Relaxed point defects in Y3InO6 (R-3)

Each is one defect in a periodic cell, named by the atoms that it adds and removes. Nearby atoms may have rearranged, and its site needn't be the most stable one. Unless it was free, the lattice is the bulk crystal's, which may come from another functional.

One interstitial Al atom (AlIn6O36Y18, charge +2, atomic moments summing to 0.6 μB), loosely relaxed in r2SCAN:
61
Lattice="4.7601 -8.2447 0 -4.7601 -8.2447 0 0 0 -11.0646" pbc="T T T"
In -4.758 -8.244 -10.907
O -1.211 -12.433 -10.377
O 1.856 -11.321 -10.376
O -0.637 -9.227 -10.377
Y 0.972 -7.657 -9.7
Y -2.357 -5.259 -9.692
Y 1.385 -3.573 -9.696
In 0.003 -10.995 -9.321
O 3.262 -7.995 -9.265
O 0.538 -1.417 -9.251
O -3.798 -7.075 -9.236
Y 3.109 -10.29 -8.852
Y -2.15 -8.654 -8.853
Y -0.95 -14.031 -8.848
O -0.94 -6.837 -8.846
O 1.634 -5.638 -8.836
O -0.693 -4.008 -8.837
O 0.779 -12.706 -8.213
O -1.871 -10.811 -8.211
O 1.096 -9.462 -8.21
Al -4.748 -8.24 -7.721
In 0.001 -5.497 -7.434
O -0.594 -14.977 -6.791
O 3.751 -9.51 -6.795
O -3.145 -8.489 -6.789
O 0.604 -7.027 -6.073
O -1.629 -5.255 -6.079
O 1.023 -4.211 -6.066
Y 0.928 -13.176 -6.046
Y -2.355 -10.705 -6.044
Y 1.431 -9.096 -6.043
O -1.003 -12.359 -5.187
O 1.689 -11.18 -5.177
O -0.678 -9.443 -5.184
Y -1.434 -7.321 -5.095
Y 2.298 -5.826 -5.094
Y -0.858 -3.344 -5.089
In -4.759 -8.244 -4.883
O 2.634 -7.994 -4.492
O -3.479 -6.524 -4.492
O 0.848 -1.967 -4.493
In 0.002 -10.993 -3.769
O -1.14 -7.057 -2.938
O 1.924 -5.705 -2.937
O -0.781 -3.731 -2.936
O 0.599 -12.563 -2.372
O -1.658 -10.723 -2.378
O 1.063 -9.69 -2.371
Y 2.478 -7.925 -2.264
Y -3.337 -6.427 -2.266
Y 0.864 -2.138 -2.268
In 0.001 -5.497 -1.855
Y -1.478 -12.814 -1.461
Y 2.319 -11.364 -1.461
Y -0.834 -8.801 -1.459
O -0.627 -14.91 -1.153
O 3.712 -9.579 -1.156
O -3.072 -8.49 -1.142
O 0.849 -7.249 -0.79
O -1.94 -5.349 -0.787
O 1.098 -3.888 -0.788

One interstitial Be atom (BeIn6O36Y18, charge +2), loosely relaxed in r2SCAN:
61
Lattice="4.7601 -8.2447 0 -4.7601 -8.2447 0 0 0 -11.0646" pbc="T T T"
In -0.012 -0.047 -11.018
O -0.617 -9.305 -10.387
O -1.158 -12.49 -10.335
O 1.975 -11.233 -10.271
O 3.144 -7.991 -9.669
Y 0.931 -7.706 -9.694
Y 1.413 -3.654 -9.678
O 0.656 -1.565 -9.673
Y -2.307 -5.176 -9.608
In 0.078 -11.024 -9.241
O -3.742 -7.07 -9.165
Y -2.204 -8.759 -8.97
Y -0.977 -14.177 -8.903
O -0.976 -6.865 -8.804
Y 3.319 -10.11 -8.73
O 1.638 -5.722 -8.727
O -0.641 -3.976 -8.721
O -1.868 -10.819 -8.164
O 0.757 -12.753 -8.147
O 1.157 -9.445 -8.142
Be -3.95 -7.388 -7.6
In -0.016 -5.539 -7.363
O -0.378 -14.97 -6.856
O -3.013 -8.347 -6.825
O 3.6 -9.796 -6.544
Y 0.89 -13.148 -5.959
Y -2.381 -10.71 -6.017
Y 1.428 -9.137 -5.971
O 0.6 -7.047 -5.957
O -1.684 -5.294 -6.005
O 0.987 -4.206 -5.973
In 4.7 -8.325 -5.324
O -1.063 -12.361 -5.147
O 1.624 -11.22 -5.064
O -0.711 -9.471 -5.136
Y -1.487 -7.363 -5.069
Y -0.904 -3.332 -5.065
Y 2.251 -5.812 -5.005
O 2.817 -7.956 -4.447
O -3.649 -6.739 -4.443
O 0.804 -1.79 -4.443
In -0.031 -10.997 -3.713
O -1.164 -7.028 -2.933
O 1.897 -5.7 -2.896
O -0.777 -3.738 -2.894
O 1.038 -9.672 -2.357
O 0.615 -12.542 -2.339
O -1.663 -10.752 -2.344
Y -3.309 -6.38 -2.255
Y 2.419 -7.907 -2.237
Y 0.877 -2.208 -2.248
In -0.03 -5.496 -1.817
Y -0.853 -8.798 -1.456
Y -1.461 -12.831 -1.422
Y 2.326 -11.328 -1.397
O 3.736 -9.549 -1.385
O -0.603 -14.925 -1.255
O -3.082 -8.458 -1.245
O 0.773 -7.249 -0.785
O 1.13 -3.957 -0.764
O -1.951 -5.312 -0.723

One interstitial Be atom (BeIn6O36Y18), loosely relaxed in r2SCAN:
61
Lattice="4.7601 -8.2447 0 -4.7601 -8.2447 0 0 0 -11.0646" pbc="T T T"
O -1.188 -12.61 -10.307
O -0.832 -9.117 -10.285
O 1.94 -11.204 -10.203
O 0.608 -1.567 -10.015
O 3.126 -7.912 -9.897
O -3.708 -6.952 -9.762
Y 1.495 -3.687 -9.774
Y 0.866 -7.651 -9.712
Y -2.331 -5.168 -9.63
Y 3.301 -9.968 -8.989
Y -0.861 -14.309 -8.828
In -0.014 -10.945 -8.751
Y -2.501 -8.62 -8.826
O -1.046 -6.794 -8.757
O 1.63 -5.722 -8.729
O -0.513 -3.82 -8.53
O 0.907 -13.024 -8.115
O 1.488 -9.094 -8.115
O -3.03 -10.713 -7.919
Be 0.324 -2.97 -7.363
In -0.031 -5.618 -7.349
O -0.735 -1.817 -6.781
O -0.772 -14.781 -6.617
O -2.746 -8.367 -6.572
O 0.889 -4.053 -6.107
Y 0.901 -13.222 -5.975
Y 1.445 -9.115 -5.984
Y -2.267 -10.581 -5.889
O 0.636 -7.013 -5.908
O -1.622 -5.26 -5.904
In -4.686 -8.275 -5.564
O -1.025 -12.309 -5.07
O 1.661 -11.2 -5.1
Y 2.372 -5.842 -5.136
O -0.561 -9.398 -4.997
Y -1.451 -7.33 -5.035
Y -0.929 -3.328 -4.954
O 2.897 -8.111 -4.552
O -3.622 -6.694 -4.45
O 0.804 -1.772 -4.421
In 0.035 -10.995 -3.67
O 1.914 -5.732 -3.005
O -1.13 -7.018 -2.897
O -0.788 -3.737 -2.852
Y 2.41 -7.919 -2.35
O 0.661 -12.512 -2.299
O -1.637 -10.776 -2.317
O 1.031 -9.685 -2.287
Y -3.259 -6.342 -2.305
Y 0.899 -2.191 -2.254
In 0.011 -5.512 -1.861
O -0.607 -14.932 -1.533
O 3.712 -9.543 -1.469
O -3.091 -8.448 -1.499
Y -1.441 -12.869 -1.429
Y -0.883 -8.802 -1.389
Y 2.334 -11.311 -1.328
O 0.794 -7.255 -0.827
O 1.161 -4.004 -0.845
O -1.885 -5.258 -0.737
In 0.026 -16.423 -0.144

One interstitial Be atom (BeIn6O36Y18, charge +1, atomic moments summing to 0.7 μB), loosely relaxed in r2SCAN:
61
Lattice="4.7601 -8.2447 0 -4.7601 -8.2447 0 0 0 -11.0646" pbc="T T T"
O -1.152 -12.528 -10.303
O 1.93 -11.224 -10.244
O -0.813 -9.223 -10.246
O 0.6 -1.555 -9.944
O 3.111 -7.929 -9.803
Y 1.483 -3.673 -9.79
Y 0.863 -7.658 -9.704
O -3.732 -6.939 -9.703
Y -2.336 -5.196 -9.641
In 0.038 -10.977 -9.072
Y 3.294 -9.997 -8.966
Y -0.882 -14.282 -8.803
Y -2.506 -8.62 -8.783
O -1.048 -6.801 -8.768
O 1.623 -5.721 -8.761
O -0.485 -3.806 -8.532
O 0.848 -12.878 -8.144
O 1.349 -9.269 -8.139
O -2.906 -10.75 -7.905
In -0.026 -5.605 -7.361
Be 0.385 -2.962 -7.37
O -0.684 -1.793 -6.799
O -0.759 -14.765 -6.628
O -2.749 -8.371 -6.555
O 0.891 -4.044 -6.107
Y 0.895 -13.204 -5.986
Y 1.438 -9.106 -5.979
O 0.652 -7.004 -5.938
O -1.63 -5.255 -5.941
Y -2.293 -10.568 -5.815
In -4.688 -8.251 -5.55
O -1.016 -12.296 -5.076
O 1.666 -11.189 -5.117
Y 2.382 -5.83 -5.136
O -0.55 -9.394 -5.022
Y -1.439 -7.313 -5.037
Y -0.928 -3.323 -4.96
O 2.895 -8.093 -4.557
O -3.613 -6.679 -4.449
O 0.778 -1.757 -4.404
In 0.045 -10.99 -3.677
O 1.913 -5.741 -2.997
O -1.135 -7.036 -2.89
O -0.783 -3.75 -2.859
O 0.657 -12.52 -2.31
O -1.646 -10.763 -2.343
O 1.03 -9.686 -2.292
Y 2.413 -7.926 -2.342
Y -3.272 -6.359 -2.292
Y 0.884 -2.183 -2.241
In 0.011 -5.524 -1.852
O -0.621 -14.93 -1.48
Y -1.444 -12.862 -1.455
Y 2.347 -11.323 -1.367
O 3.709 -9.541 -1.433
Y -0.886 -8.808 -1.386
O -3.093 -8.452 -1.438
O 0.782 -7.276 -0.801
O 1.168 -4.002 -0.85
O -1.887 -5.269 -0.73
In 0.007 -16.424 -0.098

One interstitial S atom (In6O36SY18, charge -2), loosely relaxed in r2SCAN:
61
Lattice="4.7601 -8.2447 0 -4.7601 -8.2447 0 0 0 -11.0646" pbc="T T T"
O 1.802 -11.266 -10.47
O -1.168 -12.588 -10.291
O -0.822 -9.2 -10.299
O 0.711 -1.633 -10.006
Y -2.375 -5.198 -9.77
O 3.072 -8.061 -9.742
Y 0.855 -7.647 -9.669
O -3.756 -6.966 -9.731
Y 1.463 -3.63 -9.673
In -0.044 -10.99 -9.274
Y 3.061 -10.269 -8.896
O -0.624 -4.035 -8.945
O -1.059 -6.775 -8.817
Y -0.856 -14.35 -8.739
Y -2.472 -8.581 -8.733
O 1.687 -5.742 -8.714
O 0.748 -12.795 -8.283
O -1.888 -10.763 -8.155
O 1.028 -9.333 -8.238
In 0.012 -5.465 -7.409
S 0.025 -1.284 -7.168
O 2.383 -11.068 -6.865
O -0.593 -14.55 -6.562
O -2.371 -8.259 -6.531
Y 1.112 -12.868 -6.077
O 0.785 -7.026 -6.057
Y -2.294 -10.528 -5.97
Y 1.495 -9.238 -5.982
O 1.132 -4.161 -6.003
O -1.482 -5.233 -5.917
In -4.519 -7.986 -5.367
Y 2.468 -5.769 -5.173
Y -0.8 -3.205 -5.161
O -0.912 -12.184 -5.136
O -0.467 -9.426 -4.999
Y -1.229 -7.26 -5.04
O 2.962 -8.064 -4.534
O 1.858 -11.178 -4.447
O -3.454 -6.485 -4.437
O 0.909 -1.652 -4.342
In -0.033 -10.988 -3.595
O 1.962 -5.745 -2.999
O -0.611 -3.766 -2.959
O -1.095 -7.053 -2.857
Y 2.401 -7.932 -2.352
Y -3.281 -6.38 -2.277
O 0.559 -12.576 -2.215
O -1.646 -10.785 -2.223
O 0.975 -9.639 -2.199
Y 0.911 -2.207 -2.223
In 0.051 -5.503 -1.876
Y 2.358 -11.35 -1.606
O 3.71 -9.568 -1.49
O -0.644 -14.995 -1.429
Y -1.471 -12.918 -1.371
Y -0.897 -8.78 -1.362
O -3.118 -8.44 -1.431
O -1.891 -5.271 -0.851
O 0.798 -7.231 -0.781
O 1.174 -4.036 -0.767
In 4.717 -8.278 -0.038

One interstitial S atom (In6O36SY18), loosely relaxed in r2SCAN:
61
Lattice="4.7601 -8.2447 0 -4.7601 -8.2447 0 0 0 -11.0646" pbc="T T T"
O -1.122 -12.445 -10.394
O 1.941 -11.207 -10.316
O -0.801 -9.224 -10.297
O 3.04 -8.033 -10.021
O -3.682 -6.937 -9.759
Y 0.875 -7.709 -9.682
Y -2.285 -5.159 -9.666
Y 1.475 -3.606 -9.688
O 0.65 -1.528 -9.698
In 0.031 -10.963 -9.245
Y -0.866 -14.224 -9.111
O 1.655 -5.727 -8.891
Y 3.314 -10.091 -8.83
O -0.581 -3.948 -8.796
Y -2.422 -8.575 -8.723
O -1.018 -6.824 -8.721
O 0.8 -12.758 -8.232
O -1.88 -10.794 -8.159
O 1.162 -9.454 -8.159
In 0.075 -5.507 -7.411
S 3.672 -7.682 -7.07
O -1.031 -14.225 -6.85
O 3.605 -10.046 -6.633
O -2.757 -8.545 -6.521
O -1.64 -5.302 -6.064
Y 0.909 -13.137 -6.04
Y -2.261 -10.724 -5.99
Y 1.548 -9.149 -5.973
O 0.657 -7.041 -5.963
O 1.068 -4.238 -5.986
In -4.596 -8.402 -5.176
O 1.672 -11.274 -5.057
O -0.552 -9.476 -5.077
Y -1.398 -7.38 -5.125
Y -0.864 -3.405 -5.106
O -0.993 -12.342 -5.008
Y 2.322 -5.847 -5
O -3.632 -6.649 -4.501
O 0.849 -1.928 -4.422
O 2.919 -8.06 -4.292
In 0.045 -10.985 -3.679
O -1.149 -7.043 -2.955
O 1.897 -5.724 -2.868
O -0.765 -3.784 -2.92
O 0.656 -12.53 -2.307
O -1.631 -10.768 -2.324
O 1.033 -9.685 -2.254
Y -3.272 -6.356 -2.3
Y 0.899 -2.269 -2.257
Y 2.422 -7.917 -2.154
In -0.013 -5.515 -1.832
Y -1.439 -12.839 -1.465
O -3.108 -8.489 -1.477
O -0.576 -14.911 -1.379
Y 2.364 -11.335 -1.409
O 3.782 -9.598 -1.434
Y -0.894 -8.804 -1.412
O 0.689 -7.258 -0.771
O -1.907 -5.289 -0.773
O 1.153 -3.967 -0.771
In -4.688 -8.282 -0.064

One interstitial S atom (In6O36SY18, charge +2), loosely relaxed in r2SCAN:
61
Lattice="4.7601 -8.2447 0 -4.7601 -8.2447 0 0 0 -11.0646" pbc="T T T"
O -1.158 -12.493 -10.348
O 1.844 -11.186 -10.318
O -0.828 -9.199 -10.294
O 3.04 -7.968 -9.888
O -3.733 -6.878 -9.828
O 0.6 -1.519 -9.789
Y 0.804 -7.656 -9.654
Y 1.433 -3.6 -9.651
Y -2.357 -5.12 -9.639
In -0.051 -10.96 -9.228
Y -0.927 -14.25 -9.013
Y 3.23 -10.054 -8.999
Y -2.447 -8.539 -8.781
O -1.063 -6.745 -8.758
O 1.624 -5.694 -8.781
O -0.667 -3.851 -8.699
O 0.678 -12.802 -8.152
O -1.944 -10.775 -8.169
O 1.131 -9.436 -8.159
In -0.001 -5.446 -7.388
S 4.533 -8.091 -6.875
O 3.574 -9.425 -6.795
O 3.698 -6.674 -6.78
O -2.525 -8.477 -6.596
Y 0.939 -13.09 -6.007
Y -2.273 -10.614 -6
Y 1.374 -9.059 -5.993
O 0.627 -6.982 -5.975
O -1.636 -5.229 -5.983
O 1.019 -4.13 -5.969
O 1.706 -11.16 -5.159
O -0.98 -12.348 -5.123
Y -1.416 -7.317 -5.072
O -0.576 -9.443 -5
Y 2.259 -5.755 -5.01
Y -0.873 -3.346 -5.023
In -4.7 -8.202 -4.42
O 2.779 -7.987 -4.355
O -3.571 -6.527 -4.392
O 0.774 -1.845 -4.392
In 0.027 -10.99 -3.69
O -1.135 -7.017 -2.884
O 1.864 -5.673 -2.888
O -0.79 -3.765 -2.918
O 0.652 -12.495 -2.317
O -1.657 -10.792 -2.335
O 0.995 -9.662 -2.277
Y 2.31 -7.866 -2.152
Y -3.206 -6.277 -2.174
Y 0.898 -2.3 -2.183
In -0.019 -5.492 -1.793
O -0.603 -14.928 -1.492
O 3.73 -9.539 -1.467
O -3.148 -8.48 -1.539
Y -1.444 -12.838 -1.432
Y 2.326 -11.281 -1.409
Y -0.922 -8.815 -1.413
O 0.684 -7.245 -0.737
O -1.886 -5.197 -0.719
O 1.142 -3.983 -0.737
In -4.732 -8.224 -0.104

One interstitial S atom (In6O36SY18, charge +4), loosely relaxed in r2SCAN:
61
Lattice="4.7601 -8.2447 0 -4.7601 -8.2447 0 0 0 -11.0646" pbc="T T T"
O -1.14 -12.491 -10.313
O 1.868 -11.171 -10.314
O -0.78 -9.224 -10.31
O 3.057 -7.964 -9.912
O -3.724 -6.872 -9.913
O 0.61 -1.551 -9.915
Y 0.839 -7.647 -9.633
Y -2.338 -5.113 -9.629
Y 1.447 -3.63 -9.632
In -0.018 -10.962 -9.187
Y -0.888 -14.245 -9.023
Y 3.263 -10.076 -9.029
Y -2.427 -8.563 -9.031
O -1.086 -6.807 -8.675
O 1.683 -5.718 -8.663
O -0.644 -3.866 -8.672
O 0.681 -12.802 -8.134
O -1.966 -10.641 -8.136
O 1.229 -9.437 -8.141
In -0.018 -5.462 -7.343
S -0.013 -16.453 -7.209
O 3.856 -9.338 -6.667
O -0.555 -15.127 -6.633
O -3.362 -8.421 -6.628
Y 0.944 -13.12 -5.98
Y -2.369 -10.712 -5.979
Y 1.377 -9.049 -5.985
O 0.619 -6.986 -5.926
O -1.651 -5.253 -5.928
O 0.983 -4.154 -5.916
O -1.011 -12.347 -5.177
O 1.685 -11.131 -5.162
O -0.716 -9.408 -5.175
Y -1.41 -7.278 -4.968
Y 2.254 -5.764 -4.971
Y -0.885 -3.348 -4.958
O 2.745 -7.964 -4.369
O -3.556 -6.608 -4.358
O 0.762 -1.815 -4.36
In -0.019 -16.451 -4.095
In -0.016 -10.962 -3.745
O -1.093 -6.995 -2.882
O 1.849 -5.64 -2.883
O -0.796 -3.767 -2.876
O 0.659 -12.467 -2.362
O -1.656 -10.794 -2.367
O 0.95 -9.632 -2.357
Y 2.218 -7.831 -2.154
Y -3.176 -6.223 -2.144
Y 0.914 -2.338 -2.146
In -0.014 -5.465 -1.74
O -0.6 -14.94 -1.63
O 3.717 -9.481 -1.618
O -3.154 -8.468 -1.588
Y -1.415 -12.826 -1.433
Y 2.3 -11.243 -1.434
Y -0.923 -8.818 -1.426
O 0.651 -7.233 -0.698
O -1.876 -5.155 -0.696
O 1.187 -4.006 -0.7
In 4.738 -8.21 -0.187

One interstitial S atom (In6O36SY18, charge -1, atomic moments summing to 0.8 μB), loosely relaxed in r2SCAN:
61
Lattice="4.7601 -8.2447 0 -4.7601 -8.2447 0 0 0 -11.0646" pbc="T T T"
O 1.824 -11.265 -10.402
O -1.122 -12.604 -10.292
O -0.776 -9.221 -10.332
O 0.719 -1.635 -10.057
O 3.099 -8.013 -9.758
Y 0.874 -7.658 -9.677
O -3.738 -6.944 -9.713
Y -2.359 -5.183 -9.709
Y 1.488 -3.64 -9.674
In -0.026 -11.003 -9.26
Y 3.184 -10.177 -8.988
O -0.607 -3.997 -8.923
Y -2.398 -8.579 -8.806
O -1.02 -6.776 -8.833
Y -0.853 -14.338 -8.728
O 1.691 -5.741 -8.707
O 0.793 -12.748 -8.165
O -1.866 -10.783 -8.165
O 1.067 -9.396 -8.24
In -0.001 -5.452 -7.414
S 0.208 -1.188 -7.261
O 3.025 -10.493 -6.807
O -2.384 -8.286 -6.598
O -0.69 -14.61 -6.537
Y 0.959 -13.086 -5.982
Y -2.318 -10.559 -5.979
Y 1.426 -9.193 -6.013
O 0.709 -7.027 -6.05
O -1.577 -5.218 -5.982
O 1.066 -4.167 -5.984
In -4.648 -8.073 -5.298
O -1.006 -12.242 -5.094
Y -1.298 -7.278 -5.061
Y 2.381 -5.785 -5.143
Y -0.826 -3.28 -5.064
O -0.552 -9.431 -4.983
O 1.677 -11.259 -4.831
O 2.877 -8.097 -4.521
O -3.509 -6.58 -4.43
O 0.815 -1.699 -4.333
In -0.032 -11.004 -3.632
O 1.933 -5.75 -2.973
O -1.096 -7.029 -2.874
O -0.711 -3.756 -2.885
O 0.606 -12.558 -2.256
O 1.01 -9.678 -2.262
Y 2.402 -7.933 -2.327
Y -3.254 -6.369 -2.263
O -1.647 -10.792 -2.238
Y 0.9 -2.211 -2.181
In 0.037 -5.512 -1.837
O -0.617 -14.98 -1.46
Y 2.343 -11.344 -1.479
Y -1.453 -12.909 -1.389
O 3.703 -9.559 -1.433
Y -0.879 -8.797 -1.402
O -3.095 -8.44 -1.441
O 0.8 -7.266 -0.785
O -1.893 -5.282 -0.79
O 1.188 -4.05 -0.767
In -0.002 -16.471 -0.052

One interstitial S atom (In6O36SY18, charge +1, atomic moments summing to 0.8 μB), loosely relaxed in r2SCAN:
61
Lattice="4.7601 -8.2447 0 -4.7601 -8.2447 0 0 0 -11.0646" pbc="T T T"
O -1.128 -12.421 -10.412
O 1.934 -11.219 -10.315
O -0.791 -9.209 -10.296
O 3.095 -8.017 -9.857
Y 0.876 -7.702 -9.673
O -3.69 -6.932 -9.743
Y -2.285 -5.173 -9.667
Y 1.467 -3.604 -9.69
O 0.639 -1.534 -9.69
In 0.021 -10.953 -9.254
Y -0.853 -14.168 -9.145
Y 3.306 -10.136 -8.85
O 1.672 -5.714 -8.871
O -0.594 -3.951 -8.779
Y -2.418 -8.573 -8.738
O -1.007 -6.825 -8.725
O 0.768 -12.763 -8.222
O -1.884 -10.785 -8.166
O 1.165 -9.471 -8.158
In 0.068 -5.506 -7.407
S 3.633 -7.74 -7.088
O -1.018 -14.348 -6.826
O 3.614 -9.956 -6.605
O -2.779 -8.532 -6.524
O -1.632 -5.294 -6.051
Y 0.927 -13.144 -6.034
Y -2.262 -10.728 -5.999
Y 1.488 -9.154 -5.985
O 0.656 -7.038 -5.963
O 1.052 -4.217 -5.997
In -4.542 -8.413 -5.194
O 1.67 -11.267 -5.082
O -0.576 -9.476 -5.081
Y -1.389 -7.366 -5.109
Y -0.866 -3.398 -5.082
O -0.988 -12.356 -5.045
Y 2.289 -5.801 -4.999
O -3.622 -6.659 -4.499
O 2.975 -8.015 -4.407
O 0.854 -1.938 -4.413
In 0.034 -10.998 -3.691
O -1.143 -7.046 -2.938
O 1.894 -5.738 -2.878
O -0.771 -3.778 -2.912
O 0.651 -12.539 -2.319
O -1.63 -10.767 -2.328
O 1.046 -9.677 -2.31
Y -3.273 -6.362 -2.284
Y 2.428 -7.92 -2.211
Y 0.899 -2.266 -2.244
In -0.01 -5.522 -1.821
Y -1.446 -12.839 -1.475
O -3.106 -8.491 -1.458
Y 2.353 -11.336 -1.419
O 3.763 -9.58 -1.409
Y -0.879 -8.81 -1.413
O -0.6 -14.921 -1.347
O 0.752 -7.277 -0.771
O -1.905 -5.293 -0.767
O 1.149 -3.976 -0.774
In -4.695 -8.28 -0.045

One interstitial S atom (In6O36SY18, charge +3, atomic moments summing to 0.8 μB), loosely relaxed in r2SCAN:
61
Lattice="4.7601 -8.2447 0 -4.7601 -8.2447 0 0 0 -11.0646" pbc="T T T"
O -1.152 -12.483 -10.341
O 1.857 -11.182 -10.315
O -0.815 -9.202 -10.289
O 3.054 -7.967 -9.883
O -3.722 -6.88 -9.852
O 0.61 -1.523 -9.817
Y 0.82 -7.651 -9.649
Y -2.34 -5.124 -9.637
Y 1.44 -3.607 -9.641
In -0.034 -10.956 -9.217
Y -0.907 -14.238 -9.034
Y 3.247 -10.067 -9.015
Y -2.445 -8.542 -8.859
O -1.062 -6.773 -8.715
O 1.656 -5.7 -8.733
O -0.656 -3.858 -8.686
O 0.682 -12.797 -8.154
O -1.939 -10.722 -8.151
O 1.185 -9.437 -8.145
In -0.001 -5.452 -7.37
S 4.637 -8.108 -7.016
O 3.701 -9.366 -6.748
O 3.871 -6.734 -6.722
O -2.794 -8.459 -6.563
Y 0.936 -13.091 -6.006
Y -2.324 -10.664 -5.989
Y 1.38 -9.053 -5.983
O 0.624 -6.988 -5.955
O -1.648 -5.249 -5.967
O 1.005 -4.148 -5.946
O 1.705 -11.149 -5.164
O -0.991 -12.347 -5.14
O -0.629 -9.439 -5.094
Y -1.427 -7.313 -5.047
Y 2.261 -5.758 -4.994
Y -0.879 -3.376 -4.986
O 2.784 -7.981 -4.366
O -3.59 -6.554 -4.397
O 0.748 -1.847 -4.387
In -4.72 -8.215 -4.293
In 0.005 -10.971 -3.717
O -1.136 -7.011 -2.897
O 1.858 -5.667 -2.888
O -0.8 -3.772 -2.894
O -1.664 -10.787 -2.355
O 0.648 -12.48 -2.344
O 0.97 -9.646 -2.315
Y -3.203 -6.249 -2.168
Y 0.896 -2.325 -2.166
Y 2.274 -7.855 -2.146
In -0.022 -5.488 -1.777
O -3.167 -8.476 -1.583
O -0.606 -14.929 -1.528
O 3.72 -9.521 -1.51
Y -1.437 -12.829 -1.438
Y 2.306 -11.267 -1.417
Y -0.93 -8.813 -1.416
O 0.667 -7.242 -0.724
O -1.889 -5.186 -0.714
O 1.154 -3.994 -0.719
In -4.746 -8.22 -0.13

One interstitial Cu atom (CuIn6O36Y18, charge +3, atomic moments summing to 1.9 μB), loosely relaxed in r2SCAN:
61
Lattice="4.7601 -8.2447 0 -4.7601 -8.2447 0 0 0 -11.0646" pbc="T T T"
In -4.758 -8.242 -11.014
O -1.194 -12.446 -10.363
O 1.859 -11.301 -10.361
O -0.659 -9.234 -10.363
Y 0.932 -7.653 -9.675
Y -2.337 -5.229 -9.669
Y 1.4 -3.608 -9.673
O 3.242 -7.994 -9.402
O -3.789 -7.055 -9.38
O 0.547 -1.438 -9.398
In 0.002 -10.993 -9.287
Y 3.115 -10.286 -8.852
Y -2.161 -8.651 -8.854
Y -0.947 -14.037 -8.847
O -0.956 -6.831 -8.786
O 1.637 -5.655 -8.78
O -0.679 -3.999 -8.779
O 0.782 -12.72 -8.18
O -1.888 -10.803 -8.179
O 1.109 -9.454 -8.178
Cu -4.755 -8.241 -7.935
In 0.002 -5.497 -7.37
O -0.631 -14.919 -6.768
O 3.726 -9.555 -6.782
O -3.085 -8.48 -6.771
Y 0.933 -13.183 -6.016
Y -2.365 -10.706 -6.011
Y 1.436 -9.086 -6.015
O 0.63 -7.025 -5.99
O -1.638 -5.279 -5.996
O 1.01 -4.191 -5.984
O -0.999 -12.359 -5.181
O 1.69 -11.177 -5.169
O -0.679 -9.445 -5.179
In 0 0 -5.227
Y -1.434 -7.337 -5.05
Y 2.314 -5.82 -5.049
Y -0.87 -3.339 -5.041
O 2.829 -8.004 -4.443
O -3.583 -6.695 -4.443
O 0.756 -1.793 -4.444
In 0.001 -10.992 -3.766
O -1.134 -7.04 -2.918
O 1.908 -5.71 -2.916
O -0.768 -3.744 -2.914
O 0.619 -12.551 -2.386
O -1.658 -10.746 -2.39
O 1.045 -9.683 -2.381
Y 0.884 -2.197 -2.251
Y 2.418 -7.912 -2.247
Y -3.296 -6.383 -2.249
In 0.002 -5.498 -1.819
Y -1.464 -12.82 -1.457
Y 2.319 -11.349 -1.452
Y -0.845 -8.812 -1.454
O -0.617 -14.928 -1.272
O 3.724 -9.561 -1.273
O -3.093 -8.489 -1.262
O 0.817 -7.255 -0.76
O -1.93 -5.322 -0.758
O 1.119 -3.912 -0.759

One interstitial Cu atom (CuIn6O36Y18, charge -1), loosely relaxed in r2SCAN:
61
Lattice="4.7601 -8.2447 0 -4.7601 -8.2447 0 0 0 -11.0646" pbc="T T T"
In -0.015 -0.052 -10.996
O 1.744 -11.329 -10.407
O -1.175 -12.629 -10.251
O -0.777 -9.261 -10.313
O 3.064 -8.067 -9.668
Y 0.867 -7.683 -9.668
O -3.749 -6.971 -9.668
Y -2.392 -5.228 -9.701
Y 1.427 -3.67 -9.602
O 0.532 -1.565 -9.493
In -0.091 -11.05 -9.229
Y 3.017 -10.271 -8.945
O -0.999 -6.767 -8.852
O -0.679 -4.022 -8.883
Y -0.885 -14.346 -8.697
Y -2.305 -8.559 -8.742
O 1.647 -5.751 -8.744
O 1.001 -9.455 -8.187
O 0.801 -12.748 -8.141
O -1.936 -10.834 -8.143
Cu 0.192 -1.097 -7.558
In -0.018 -5.486 -7.392
O 3.262 -10.269 -6.801
O -2.099 -8.427 -6.632
O -0.839 -14.436 -6.538
Y 1.46 -9.183 -5.969
O 0.707 -7.019 -6.02
O -1.611 -5.236 -5.985
O 1.045 -4.139 -6.042
Y 0.913 -13.111 -5.942
Y -2.274 -10.556 -5.919
In 0.06 -16.347 -5.518
Y 2.33 -5.756 -5.082
Y -0.833 -3.291 -5.087
O -1.02 -12.229 -5.01
Y -1.31 -7.294 -5.03
O 1.683 -11.247 -4.889
O -0.503 -9.421 -4.856
O 2.857 -8.043 -4.463
O -3.537 -6.649 -4.443
O 0.85 -1.816 -4.365
In 0.006 -11.022 -3.589
O 1.922 -5.743 -2.88
O -0.725 -3.785 -2.89
O -1.135 -7.072 -2.821
O 0.606 -12.612 -2.251
Y 2.431 -7.956 -2.28
Y -3.296 -6.442 -2.252
O -1.635 -10.816 -2.193
O 1.051 -9.715 -2.212
Y 0.903 -2.246 -2.234
In 0.017 -5.527 -1.8
Y 2.352 -11.394 -1.457
O -0.626 -15.018 -1.358
Y -0.869 -8.834 -1.383
Y -1.462 -12.918 -1.343
O 3.744 -9.623 -1.312
O -3.114 -8.524 -1.305
O 0.799 -7.284 -0.762
O -1.914 -5.324 -0.78
O 1.143 -3.988 -0.709
